Relaxed structures from a DFT study of the etch step (*O)SiF3 + H2(g) → *OH + SiHF3(g) (H2 breaking the last Si-O back bond; once the site has reacted with 2 HF) on α-cristobalite SiO2(101) with 4.9 single silanols per nm²

They can include metastable forms, forms that only their symmetry keeps from distorting, and reference structures, such as a clean host or a free molecule. Many lattices were held, and may come from another functional. Learned potentials proposed many of the starting structures, and made any amorphous part.

A slab (3 F, 19 H, 63 O and 32 Si atoms), relaxed in r2SCAN+rVV10 with the first 40 atoms held:
117
Lattice="12.8567 0 0 -2.0524 12.6918 0 0 0 25" pbc="T T F"
H 7.08 2.814 6
H 3.353 5.987 6
H -0.375 9.16 6
H 8.755 12.333 6
H 1.73 0.184 6.474
H 10.859 3.357 6.474
H 7.132 6.53 6.474
H 3.405 9.703 6.474
O 5.86 1.102 7.332
O 2.133 4.275 7.332
O 11.262 7.448 7.332
O 7.535 10.621 7.332
Si 6.589 2.542 7.355
Si 2.862 5.715 7.355
Si -0.866 8.888 7.355
Si 8.264 12.061 7.355
Si 2.254 0.295 7.843
O 9.267 0.518 7.774
Si 11.383 3.467 7.843
O 5.539 3.691 7.774
Si 7.656 6.64 7.843
O 1.812 6.864 7.774
Si 3.929 9.813 7.843
O 10.941 10.037 7.774
O 0 2.816 7.898
O 9.129 5.989 7.898
O 5.402 9.162 7.898
O 1.675 12.335 7.898
Si 5.232 0.017 8.345
O 2.383 1.84 8.29
Si 1.505 3.19 8.345
O 11.512 5.013 8.29
Si 10.634 6.363 8.345
O 7.785 8.186 8.29
Si 6.907 9.536 8.345
O 4.058 11.358 8.29
O 7.806 2.577 8.414
O 4.078 5.75 8.414
O 0.351 8.923 8.414
O 9.481 12.096 8.414
Si 9.105 1.719 8.848
Si 5.38 4.894 8.847
O 10.408 2.67 8.868
O 6.678 5.852 8.859
Si 1.65 8.063 8.853
O 2.952 9.021 8.862
Si 10.777 11.236 8.853
O -0.778 12.193 8.861
O 1.531 3.852 9.816
O 10.668 7.063 9.797
O 6.965 10.155 9.828
O 5.249 0.611 9.857
O 5.217 4.294 10.333
O 1.461 7.465 10.339
O 10.542 10.671 10.346
O 8.908 1.126 10.36
H 5.587 12.101 10.871
O 0.052 2.251 11.249
O 9.057 5.583 11.201
Si 9.958 6.923 11.232
O 1.523 11.763 11.182
Si 4.491 0.411 11.282
Si 0.86 3.654 11.266
O 5.342 8.687 11.34
Si 6.226 10.03 11.258
O 5.265 11.343 11.384
O 9.009 8.185 11.546
O 3.608 1.726 11.608
O -0.142 4.881 11.582
Si 9.45 1.564 11.837
Si 5.694 4.612 11.85
Si 1.914 7.75 11.873
Si 11.014 10.917 11.877
O 9.629 3.158 11.951
O 7.162 4 12.143
O 5.794 6.201 12.099
O 2.01 9.336 12.144
O -0.419 10.209 12.118
O 10.859 0.862 12.155
O 3.371 7.128 12.163
O -1.67 12.494 12.18
Si 8.704 4.446 12.294
Si 1.114 10.671 12.323
H 4.166 12.253 12.339
Si 12.431 1.182 12.373
O 2.013 3.652 12.399
O 11.105 6.848 12.37
Si 4.914 7.527 12.404
O 7.348 10.058 12.415
O 5.534 0.242 12.521
Si 3.382 2.86 12.749
Si -0.418 6.002 12.723
O 4.628 3.886 12.821
O 0.841 7.007 12.834
Si 8.691 9.225 12.751
O 8.341 1.046 12.896
O 9.928 10.257 12.876
O 8.999 4.973 13.801
O 1.28 11.303 13.804
O -0.184 1.804 13.855
O 5.129 8.035 13.92
H 2.106 11.775 13.962
H 9.925 4.967 14.091
O -0.804 5.282 14.135
O 8.345 8.44 14.131
H 0.696 1.69 14.238
O 3.107 2.2 14.21
H 6.033 8.192 14.223
Si 7.742 1.083 14.372
H -0.291 4.517 14.414
H 8.839 7.644 14.355
F 6.533 2.075 14.524
H 3.877 1.957 14.733
H 8.499 11.86 14.765
F 5.199 12.345 14.792
H 7.996 11.584 15.24
F 8.836 1.554 15.394

A slab (3 F, 19 H, 63 O and 32 Si atoms), relaxed in r2SCAN+rVV10 with the first 40 atoms held:
117
Lattice="12.8567 0 0 -2.0524 12.6918 0 0 0 25" pbc="T T F"
H 7.08 2.814 6
H 3.353 5.987 6
H -0.375 9.16 6
H 8.755 12.333 6
H 1.73 0.184 6.474
H 10.859 3.357 6.474
H 7.132 6.53 6.474
H 3.405 9.703 6.474
O 5.86 1.102 7.332
O 2.133 4.275 7.332
O 11.262 7.448 7.332
O 7.535 10.621 7.332
Si 6.589 2.542 7.355
Si 2.862 5.715 7.355
Si -0.866 8.888 7.355
Si 8.264 12.061 7.355
Si 2.254 0.295 7.843
O 9.267 0.518 7.774
Si 11.383 3.467 7.843
O 5.539 3.691 7.774
Si 7.656 6.64 7.843
O 1.812 6.864 7.774
Si 3.929 9.813 7.843
O 10.941 10.037 7.774
O 0 2.816 7.898
O 9.129 5.989 7.898
O 5.402 9.162 7.898
O 1.675 12.335 7.898
Si 5.232 0.017 8.345
O 2.383 1.84 8.29
Si 1.505 3.19 8.345
O 11.512 5.013 8.29
Si 10.634 6.363 8.345
O 7.785 8.186 8.29
Si 6.907 9.536 8.345
O 4.058 11.358 8.29
O 7.806 2.577 8.414
O 4.078 5.75 8.414
O 0.351 8.923 8.414
O 9.481 12.096 8.414
Si 10.777 11.236 8.85
Si 9.106 1.719 8.852
O 10.408 2.673 8.87
Si 5.378 4.892 8.853
O 6.678 5.851 8.863
Si 1.65 8.063 8.853
O 2.953 9.023 8.863
O -0.775 12.19 8.863
O 1.541 3.9 9.79
O 10.645 7.04 9.809
O 6.957 10.151 9.831
O 5.256 0.599 9.865
O 5.203 4.3 10.345
O 1.462 7.474 10.343
O 10.538 10.654 10.334
O 8.911 1.118 10.351
H 5.464 11.98 10.824
O 0.198 2.202 11.2
Si 0.891 3.663 11.24
O 9.138 5.446 11.221
O 1.611 11.723 11.239
Si 4.503 0.419 11.297
Si 9.958 6.839 11.251
O 5.417 8.593 11.34
Si 6.236 9.975 11.262
O 5.237 11.258 11.431
O 3.542 1.69 11.585
O -0.175 4.831 11.577
O 8.966 8.074 11.583
Si 9.512 1.426 11.843
Si 5.692 4.546 11.873
Si 1.927 7.715 11.879
Si 11.052 10.867 11.854
O 10.991 0.804 11.985
O 9.584 3.009 12.11
O 7.163 3.939 12.125
O 3.388 7.087 12.142
O -0.38 10.144 12.051
O 5.793 6.125 12.194
O 2.044 9.291 12.205
O -1.577 12.434 12.177
Si 12.533 1.138 12.308
Si 8.704 4.347 12.339
Si 1.135 10.622 12.342
O 2.056 3.738 12.354
O 11.12 6.825 12.376
Si 4.928 7.471 12.42
O 7.377 10.05 12.411
H 4.266 12.51 12.431
O 5.546 0.397 12.55
Si 3.342 2.83 12.73
Si -0.414 5.96 12.723
Si 8.707 9.175 12.748
O 4.647 3.775 12.837
O 0.858 6.949 12.825
O 9.963 10.188 12.843
O 8.567 0.695 12.942
H 6.747 12.464 13.103
O -0.133 1.78 13.789
O 8.964 4.964 13.82
O 1.195 11.239 13.838
O 5.107 8.042 13.923
H 0.77 1.758 14.143
H 9.883 4.951 14.129
O -0.791 5.244 14.138
H 1.999 11.686 14.119
O 2.915 2.173 14.154
O 8.35 8.445 14.156
H 6.009 8.15 14.251
H -0.301 4.456 14.396
H 8.795 7.619 14.371
H 3.529 1.592 14.617
F 6.649 2.229 14.721
H 5.053 12.405 14.855
Si 6.435 0.858 15.442
F 4.863 0.578 15.477
F 6.882 1.028 16.939

A slab (3 F, 19 H, 63 O and 32 Si atoms), relaxed in r2SCAN+rVV10 with the first 40 atoms held:
117
Lattice="12.8567 0 0 -2.0524 12.6918 0 0 0 25" pbc="T T F"
H 7.08 2.814 6
H 3.353 5.987 6
H -0.375 9.16 6
H 8.755 12.333 6
H 1.73 0.184 6.474
H 10.859 3.357 6.474
H 7.132 6.53 6.474
H 3.405 9.703 6.474
O 5.86 1.102 7.332
O 2.133 4.275 7.332
O 11.262 7.448 7.332
O 7.535 10.621 7.332
Si 6.589 2.542 7.355
Si 2.862 5.715 7.355
Si -0.866 8.888 7.355
Si 8.264 12.061 7.355
Si 2.254 0.295 7.843
O 9.267 0.518 7.774
Si 11.383 3.467 7.843
O 5.539 3.691 7.774
Si 7.656 6.64 7.843
O 1.812 6.864 7.774
Si 3.929 9.813 7.843
O 10.941 10.037 7.774
O 0 2.816 7.898
O 9.129 5.989 7.898
O 5.402 9.162 7.898
O 1.675 12.335 7.898
Si 5.232 0.017 8.345
O 2.383 1.84 8.29
Si 1.505 3.19 8.345
O 11.512 5.013 8.29
Si 10.634 6.363 8.345
O 7.785 8.186 8.29
Si 6.907 9.536 8.345
O 4.058 11.358 8.29
O 7.806 2.577 8.414
O 4.078 5.75 8.414
O 0.351 8.923 8.414
O 9.481 12.096 8.414
Si 9.106 1.72 8.848
Si 5.379 4.893 8.85
O 10.408 2.671 8.868
O 6.679 5.85 8.86
Si 1.65 8.063 8.853
O 2.953 9.022 8.863
Si 10.778 11.237 8.853
O -0.777 12.193 8.861
O 1.534 3.873 9.804
O 10.664 7.057 9.801
O 6.957 10.152 9.831
O 5.246 0.612 9.856
O 5.211 4.294 10.338
O 1.461 7.466 10.341
O 10.547 10.676 10.348
O 8.922 1.121 10.357
H 5.552 12.074 10.872
O 0.078 2.255 11.231
Si 0.861 3.672 11.25
O 9.047 5.583 11.213
Si 9.952 6.921 11.235
O 1.533 11.753 11.183
Si 4.482 0.414 11.278
O 5.356 8.658 11.344
Si 6.219 10.016 11.261
O 5.239 11.316 11.39
O 9.009 8.19 11.544
O 3.575 1.716 11.593
O -0.158 4.886 11.563
Si 9.469 1.558 11.83
Si 5.684 4.587 11.862
Si 1.909 7.744 11.877
Si 11.016 10.927 11.879
O 9.625 3.153 11.951
O 7.158 3.985 12.147
O 5.777 6.173 12.135
O -0.42 10.216 12.131
O 10.887 0.879 12.159
O 3.366 7.124 12.174
O 2.007 9.329 12.154
O -1.654 12.503 12.179
Si 8.696 4.437 12.3
Si 1.116 10.667 12.327
Si 12.458 1.198 12.368
O 2.022 3.699 12.374
O 11.097 6.85 12.375
Si 4.912 7.512 12.417
O 7.342 10.06 12.417
H 4.152 12.28 12.356
O 5.526 0.277 12.52
Si 3.352 2.849 12.736
Si -0.427 5.996 12.717
Si 8.691 9.232 12.748
O 4.63 3.834 12.829
O 0.831 7.001 12.833
O 8.372 1.009 12.885
O 9.921 10.272 12.874
O -0.132 1.842 13.837
O 8.997 4.956 13.808
O 1.291 11.304 13.808
O 5.125 8.039 13.928
H 2.157 11.686 13.993
H 9.927 4.966 14.084
O -0.808 5.254 14.119
O 8.352 8.45 14.131
H 0.775 1.782 14.172
O 2.986 2.186 14.175
H 6.029 8.195 14.229
H -0.338 4.444 14.349
Si 7.831 0.93 14.379
H 8.855 7.662 14.362
H 3.656 1.674 14.639
F 6.71 1.988 14.668
F 5.193 12.193 14.664
F 8.992 1.19 15.402
H 4.84 0.512 15.936
H 4.168 0.212 16.066

A slab (3 F, 19 H, 63 O and 32 Si atoms), relaxed in r2SCAN+rVV10 with the first 40 atoms held:
117
Lattice="12.8567 0 0 -2.0524 12.6918 0 0 0 25" pbc="T T F"
H 7.08 2.814 6
H 3.353 5.987 6
H -0.375 9.16 6
H 8.755 12.333 6
H 1.73 0.184 6.474
H 10.859 3.357 6.474
H 7.132 6.53 6.474
H 3.405 9.703 6.474
O 5.86 1.102 7.332
O 2.133 4.275 7.332
O 11.262 7.448 7.332
O 7.535 10.621 7.332
Si 6.589 2.542 7.355
Si 2.862 5.715 7.355
Si -0.866 8.888 7.355
Si 8.264 12.061 7.355
Si 2.254 0.295 7.843
O 9.267 0.518 7.774
Si 11.383 3.467 7.843
O 5.539 3.691 7.774
Si 7.656 6.64 7.843
O 1.812 6.864 7.774
Si 3.929 9.813 7.843
O 10.941 10.037 7.774
O 0 2.816 7.898
O 9.129 5.989 7.898
O 5.402 9.162 7.898
O 1.675 12.335 7.898
Si 5.232 0.017 8.345
O 2.383 1.84 8.29
Si 1.505 3.19 8.345
O 11.512 5.013 8.29
Si 10.634 6.363 8.345
O 7.785 8.186 8.29
Si 6.907 9.536 8.345
O 4.058 11.358 8.29
O 7.806 2.577 8.414
O 4.078 5.75 8.414
O 0.351 8.923 8.414
O 9.481 12.096 8.414
Si 9.106 1.719 8.853
O 10.409 2.671 8.868
Si 5.378 4.893 8.851
O 6.679 5.85 8.861
Si 1.65 8.065 8.854
O 2.953 9.022 8.864
Si 10.776 11.237 8.85
O -0.775 12.189 8.864
O 1.541 3.867 9.808
O 10.679 7.059 9.798
O 6.946 10.153 9.832
O 5.256 0.602 9.853
O 5.201 4.297 10.339
O 10.524 10.675 10.341
O 8.923 1.136 10.369
O 1.455 7.495 10.353
H 5.502 12.053 10.947
O 0.12 2.214 11.229
O 9.069 5.55 11.176
Si 9.962 6.895 11.226
Si 4.521 0.433 11.29
Si 0.877 3.645 11.256
Si 6.228 10 11.272
O 1.596 11.753 11.264
O 5.39 8.625 11.355
O 5.221 11.27 11.443
O 3.572 1.72 11.538
O 9.002 8.149 11.538
O -0.161 4.843 11.571
Si 9.48 1.553 11.845
Si 5.683 4.564 11.865
Si 1.91 7.724 11.894
Si 11.022 10.895 11.864
O 9.644 3.147 11.996
O -0.398 10.189 12.049
O 10.903 0.867 12.143
O 7.165 3.967 12.115
O 5.78 6.146 12.166
O 3.371 7.104 12.159
O -1.65 12.463 12.206
Si 8.697 4.432 12.285
O 2.003 9.297 12.259
Si 1.123 10.649 12.349
Si 12.474 1.171 12.368
O 2.032 3.687 12.388
O 11.105 6.821 12.368
Si 4.916 7.49 12.423
O 7.375 10.048 12.409
O 5.586 0.415 12.509
H 4.127 12.335 12.488
Si 3.358 2.814 12.719
Si -0.429 5.957 12.719
Si 8.704 9.191 12.745
O 4.632 3.804 12.828
O 0.837 6.957 12.838
O 8.406 0.999 12.918
O 9.959 10.206 12.87
O -0.12 1.824 13.834
O 8.968 5.011 13.781
O 1.281 11.351 13.809
O 5.099 8.023 13.937
O 3.003 2.069 14.123
H 9.888 4.986 14.088
O -0.812 5.224 14.125
O 8.366 8.401 14.124
H 0.795 1.786 14.153
H 5.997 8.2 14.246
H -0.379 4.388 14.333
H 8.755 7.53 14.266
Si 7.817 1.106 14.398
H 3.552 1.313 14.363
H 8.313 11.775 14.449
F 6.698 2.192 14.541
H 1.313 10.779 14.58
F 5.18 12.407 14.824
H 8.289 11.833 15.192
F 8.949 1.504 15.412

A slab (3 F, 19 H, 63 O and 32 Si atoms), relaxed in r2SCAN+rVV10 with the first 40 atoms held:
117
Lattice="12.8567 0 0 -2.0524 12.6918 0 0 0 25" pbc="T T F"
H 7.08 2.814 6
H 3.353 5.987 6
H -0.375 9.16 6
H 8.755 12.333 6
H 1.73 0.184 6.474
H 10.859 3.357 6.474
H 7.132 6.53 6.474
H 3.405 9.703 6.474
O 5.86 1.102 7.332
O 2.133 4.275 7.332
O 11.262 7.448 7.332
O 7.535 10.621 7.332
Si 6.589 2.542 7.355
Si 2.862 5.715 7.355
Si -0.866 8.888 7.355
Si 8.264 12.061 7.355
Si 2.254 0.295 7.843
O 9.267 0.518 7.774
Si 11.383 3.467 7.843
O 5.539 3.691 7.774
Si 7.656 6.64 7.843
O 1.812 6.864 7.774
Si 3.929 9.813 7.843
O 10.941 10.037 7.774
O 0 2.816 7.898
O 9.129 5.989 7.898
O 5.402 9.162 7.898
O 1.675 12.335 7.898
Si 5.232 0.017 8.345
O 2.383 1.84 8.29
Si 1.505 3.19 8.345
O 11.512 5.013 8.29
Si 10.634 6.363 8.345
O 7.785 8.186 8.29
Si 6.907 9.536 8.345
O 4.058 11.358 8.29
O 7.806 2.577 8.414
O 4.078 5.75 8.414
O 0.351 8.923 8.414
O 9.481 12.096 8.414
Si 9.107 1.719 8.845
O 10.408 2.675 8.868
Si 5.378 4.893 8.852
O 6.682 5.844 8.865
Si 1.651 8.065 8.854
O 2.954 9.019 8.865
Si 10.78 11.239 8.851
O -0.772 12.193 8.865
O 5.248 0.641 9.838
O 1.544 3.875 9.803
O 10.647 7.016 9.821
O 6.909 10.158 9.83
O 8.932 1.134 10.349
O 5.198 4.296 10.346
O 10.574 10.675 10.349
O 1.447 7.49 10.35
O 0.147 2.188 11.207
Si 0.879 3.632 11.244
Si 4.535 0.427 11.268
O 9.101 5.461 11.255
Si 9.963 6.836 11.267
O 5.611 8.382 11.284
Si 6.215 9.89 11.27
O 1.766 11.678 11.314
O 3.453 1.618 11.496
O -0.179 4.803 11.574
O 9.003 8.086 11.598
O 4.98 10.88 11.552
Si 9.512 1.445 11.822
Si 5.679 4.455 11.885
Si 1.945 7.672 11.883
Si 11.083 10.893 11.871
H 5.086 11.789 11.853
O 10.953 0.792 12.088
O 9.626 3.025 12.105
O 7.164 3.835 12.109
O 3.419 7.049 12.075
O -0.323 10.224 12.077
O -1.586 12.459 12.226
Si 8.691 4.329 12.339
O 5.763 5.992 12.334
O 2.05 9.229 12.296
Si 12.506 1.15 12.35
O 2.045 3.68 12.37
O 11.132 6.794 12.389
Si 4.962 7.399 12.404
O 7.403 10.065 12.367
Si 1.214 10.6 12.397
O 5.642 0.518 12.473
H 6.142 1.342 12.533
Si 3.3 2.712 12.689
Si -0.407 5.919 12.731
Si 8.721 9.206 12.741
O 4.663 3.581 12.802
O 0.886 6.884 12.828
O 8.463 0.74 12.856
O 10.003 10.192 12.85
O -0.138 1.836 13.81
O 8.907 4.896 13.845
O 5.064 8.049 13.881
O 1.329 11.258 13.884
O 2.9 1.976 14.088
O -0.778 5.184 14.138
H 0.77 1.795 14.153
H 9.824 4.915 14.157
H 5.943 8.274 14.212
O 8.352 8.5 14.159
H 3.337 1.143 14.305
H -0.37 4.328 14.316
Si 8.306 0.337 14.396
H 8.843 7.719 14.428
H 2.139 11.072 14.369
F 5.637 11.597 14.532
F 9.682 0.379 15.142
F 7.328 1.345 15.098
H 4.999 0.334 15.897
H 4.389 0.043 16.211

A slab (3 F, 19 H, 63 O and 32 Si atoms), relaxed in r2SCAN+rVV10 with the first 40 atoms held:
117
Lattice="12.8567 0 0 -2.0524 12.6918 0 0 0 25" pbc="T T F"
H 7.08 2.814 6
H 3.353 5.987 6
H -0.375 9.16 6
H 8.755 12.333 6
H 1.73 0.184 6.474
H 10.859 3.357 6.474
H 7.132 6.53 6.474
H 3.405 9.703 6.474
O 5.86 1.102 7.332
O 2.133 4.275 7.332
O 11.262 7.448 7.332
O 7.535 10.621 7.332
Si 6.589 2.542 7.355
Si 2.862 5.715 7.355
Si -0.866 8.888 7.355
Si 8.264 12.061 7.355
Si 2.254 0.295 7.843
O 9.267 0.518 7.774
Si 11.383 3.467 7.843
O 5.539 3.691 7.774
Si 7.656 6.64 7.843
O 1.812 6.864 7.774
Si 3.929 9.813 7.843
O 10.941 10.037 7.774
O 0 2.816 7.898
O 9.129 5.989 7.898
O 5.402 9.162 7.898
O 1.675 12.335 7.898
Si 5.232 0.017 8.345
O 2.383 1.84 8.29
Si 1.505 3.19 8.345
O 11.512 5.013 8.29
Si 10.634 6.363 8.345
O 7.785 8.186 8.29
Si 6.907 9.536 8.345
O 4.058 11.358 8.29
O 7.806 2.577 8.414
O 4.078 5.75 8.414
O 0.351 8.923 8.414
O 9.481 12.096 8.414
Si 9.105 1.719 8.85
Si 5.38 4.894 8.847
O 10.408 2.67 8.868
O 6.679 5.852 8.86
Si 1.65 8.063 8.853
O 2.952 9.022 8.862
Si 10.778 11.236 8.852
O -0.778 12.193 8.861
O 1.532 3.852 9.816
O 10.668 7.061 9.799
O 6.964 10.155 9.828
O 5.248 0.613 9.856
O 5.214 4.295 10.333
O 1.462 7.468 10.341
O 10.543 10.67 10.344
O 8.911 1.123 10.361
H 5.579 12.095 10.87
O 9.052 5.588 11.205
Si 9.957 6.925 11.233
O 1.525 11.764 11.181
Si 4.489 0.415 11.28
O 0.046 2.257 11.252
Si 0.858 3.658 11.264
O 5.343 8.681 11.339
Si 6.224 10.026 11.257
O 5.26 11.338 11.385
O 9.01 8.189 11.546
O 3.6 1.727 11.604
O -0.142 4.889 11.575
Si 9.448 1.566 11.838
O 9.628 3.16 11.942
Si 5.691 4.608 11.85
Si 1.913 7.753 11.874
Si 11.014 10.92 11.874
O 7.16 3.998 12.142
O 5.79 6.196 12.105
O 2.011 9.339 12.146
O -0.419 10.214 12.119
O 10.857 0.868 12.17
O 3.37 7.13 12.17
O -1.671 12.499 12.171
Si 8.701 4.445 12.293
Si 1.114 10.673 12.323
H 4.164 12.26 12.338
Si 12.431 1.185 12.375
O 2.01 3.657 12.399
O 11.102 6.85 12.372
Si 4.915 7.525 12.406
O 7.345 10.057 12.415
O 5.534 0.251 12.518
Si 3.376 2.859 12.747
Si -0.419 6.005 12.721
Si 8.692 9.231 12.75
O 4.625 3.88 12.82
O 0.838 7.012 12.835
O 8.335 1.055 12.896
O 9.928 10.263 12.874
O 8.998 4.961 13.803
O 1.278 11.305 13.805
O -0.169 1.8 13.858
O 5.135 8.039 13.92
H 2.116 11.749 13.978
H 9.926 4.958 14.088
O -0.8 5.276 14.129
O 8.347 8.451 14.133
H 0.718 1.693 14.225
O 3.094 2.198 14.205
H 6.041 8.187 14.221
Si 7.731 1.088 14.37
H -0.298 4.497 14.392
H 8.862 7.676 14.378
F 6.524 2.083 14.524
H 3.859 1.917 14.716
F 5.18 12.35 14.781
H 8.409 11.953 14.86
H 7.892 11.45 15.048
F 8.822 1.551 15.399

A slab (18 H, 63 O and 31 Si atoms), relaxed in r2SCAN+rVV10 with the first 40 atoms held:
112
Lattice="12.8567 0 0 -2.0524 12.6918 0 0 0 25" pbc="T T F"
H 7.08 2.814 6
H 3.353 5.987 6
H -0.375 9.16 6
H 8.755 12.333 6
H 1.73 0.184 6.474
H 10.859 3.357 6.474
H 7.132 6.53 6.474
H 3.405 9.703 6.474
O 5.86 1.102 7.332
O 2.133 4.275 7.332
O 11.262 7.448 7.332
O 7.535 10.621 7.332
Si 6.589 2.542 7.355
Si 2.862 5.715 7.355
Si -0.866 8.888 7.355
Si 8.264 12.061 7.355
Si 2.254 0.295 7.843
O 9.267 0.518 7.774
Si 11.383 3.467 7.843
O 5.539 3.691 7.774
Si 7.656 6.64 7.843
O 1.812 6.864 7.774
Si 3.929 9.813 7.843
O 10.941 10.037 7.774
O 0 2.816 7.898
O 9.129 5.989 7.898
O 5.402 9.162 7.898
O 1.675 12.335 7.898
Si 5.232 0.017 8.345
O 2.383 1.84 8.29
Si 1.505 3.19 8.345
O 11.512 5.013 8.29
Si 10.634 6.363 8.345
O 7.785 8.186 8.29
Si 6.907 9.536 8.345
O 4.058 11.358 8.29
O 7.806 2.577 8.414
O 4.078 5.75 8.414
O 0.351 8.923 8.414
O 9.481 12.096 8.414
Si 9.111 1.723 8.848
O 10.408 2.681 8.864
Si 5.379 4.893 8.852
O 6.679 5.85 8.864
Si 1.649 8.064 8.853
O 2.952 9.026 8.866
Si 10.778 11.237 8.852
O -0.771 12.189 8.863
O 1.509 3.849 9.814
O 10.643 7.015 9.82
O 6.916 10.154 9.832
O 5.3 0.58 9.871
O 8.932 1.14 10.339
O 5.19 4.296 10.338
O 1.446 7.49 10.346
O 10.558 10.663 10.343
H 4.834 11.589 10.825
O 0.014 2.216 11.225
Si 0.805 3.63 11.245
O 9.092 5.426 11.223
Si 4.491 0.484 11.279
Si 9.933 6.812 11.25
O 5.454 8.501 11.286
Si 6.238 9.915 11.277
O 1.665 11.75 11.289
O 3.431 1.709 11.406
O -0.207 4.851 11.55
O 8.95 8.053 11.565
O 5.242 11.169 11.592
Si 9.379 1.433 11.875
Si 5.628 4.511 11.884
Si 1.894 7.72 11.888
Si 11.02 10.901 11.879
O 3.355 7.097 12.148
O -0.378 10.261 12.12
O 10.832 0.794 12.168
O 9.521 3.01 12.179
O 7.103 3.914 12.16
O 2.011 9.295 12.233
O -1.698 12.474 12.214
O 5.724 6.074 12.255
Si 12.388 1.163 12.372
O 1.954 3.665 12.386
Si 8.643 4.352 12.36
O 11.078 6.802 12.394
Si 4.904 7.455 12.413
O 7.367 9.983 12.423
Si 1.159 10.659 12.382
O 5.454 0.583 12.573
H 6.373 0.904 12.586
H 5.977 12.535 12.6
Si 3.263 2.749 12.653
Si -0.445 5.946 12.725
O 8.234 0.773 12.822
O 4.561 3.704 12.795
O 0.817 6.955 12.825
Si 8.707 9.133 12.754
O 9.956 10.156 12.842
O -0.193 1.832 13.83
O 8.894 5.012 13.828
O 5.08 8.082 13.893
O 1.316 11.287 13.877
O 2.901 1.95 14.027
H 0.726 1.776 14.136
H 9.808 4.969 14.148
O -0.791 5.198 14.129
H 3.389 1.139 14.215
H 5.98 8.219 14.217
O 8.382 8.383 14.157
H -0.378 4.344 14.303
H 8.763 7.511 14.312
H 2.193 11.218 14.268
